Relaxed point defects in TiSc2O5 (Cmcm)

Each is one defect in a periodic cell, named by the atoms that it adds and removes. Nearby atoms may have rearranged, and its site needn't be the most stable one. Unless it was free, the lattice is the bulk crystal's, which may come from another functional.

One Sc vacancy (O50Sc19Ti10, net moment 1 μB), relaxed in r2SCAN:
79
Lattice="0 0 -10.0631 0 10.2563 0 9.6787 -15.3844 0" pbc="T T T"
Sc 7.674 -11.67 -9.484
Sc 2.005 3.714 -9.484
Sc 5.82 -6.539 -9.414
Sc 3.859 -1.411 -9.414
Sc 0 8.862 -9.36
O 0 3.163 -9.281
O 7.757 -7.149 -9.232
O 1.922 -2.021 -9.232
O 5.784 -2.026 -9.23
O 3.895 3.102 -9.23
O 5.797 -4.591 -8.854
O 3.881 0.537 -8.854
O 0 0.562 -8.87
O 7.713 -9.739 -8.838
O 1.966 5.645 -8.839
Ti 0 2.121 -7.711
O 5.81 -7.799 -7.552
Ti 5.828 -3.264 -7.553
O 3.869 -2.671 -7.552
O 7.724 -2.687 -7.613
Ti 3.851 1.864 -7.553
O 1.955 2.441 -7.613
O 0 7.595 -7.573
Ti 7.683 -8.424 -7.546
Ti 1.996 6.96 -7.546
O 0 0.483 -6.327
O 7.722 -9.702 -6.225
O 5.835 -4.58 -6.243
O 3.845 0.549 -6.243
O 0 3.26 -6.203
O 1.957 5.683 -6.225
O 7.732 -7.126 -5.895
O 1.946 -1.998 -5.895
O 5.826 -2.004 -5.898
O 3.853 3.124 -5.898
Sc 0 8.733 -5.832
Sc 5.782 -6.531 -5.687
Sc 3.897 -1.403 -5.687
Sc 7.799 -11.707 -5.627
Sc 1.88 3.677 -5.627
O -0.001 0.492 -4.998
Sc 7.734 -8.725 -4.378
Sc 5.829 -3.616 -4.37
Sc 3.85 1.512 -4.37
Sc 1.944 6.659 -4.378
O 5.818 -8.157 -4.208
O 3.861 -3.029 -4.208
O 0 7.5 -4.167
O 7.69 -2.913 -4.13
O 1.989 2.214 -4.13
O 7.915 -10.651 -3.815
O 5.804 -5.591 -3.82
O 3.875 -0.463 -3.82
O 1.764 4.733 -3.815
Ti 7.84 -12.065 -2.591
Ti 1.839 3.319 -2.591
O 7.76 -7.592 -2.475
Ti 5.749 -6.922 -2.513
O 1.919 -2.464 -2.475
O 5.747 -2.396 -2.504
Ti 3.93 -1.794 -2.513
O 3.932 2.733 -2.504
O 0 2.948 -2.32
Ti 0 8.21 -2.303
O 0 9.753 -1.38
O 7.581 -10.713 -1.214
O 5.827 -5.597 -1.214
O 3.852 -0.469 -1.214
O 2.097 4.671 -1.214
O 7.743 -3.052 -0.866
O 1.936 2.075 -0.866
O 5.793 -8.157 -0.82
O 3.886 -3.029 -0.82
O 0 7.139 -0.806
Sc 5.811 -3.644 -0.667
Sc 0 1.482 -0.732
Sc 3.868 1.484 -0.667
Sc 7.66 -8.816 -0.64
Sc 2.019 6.568 -0.64
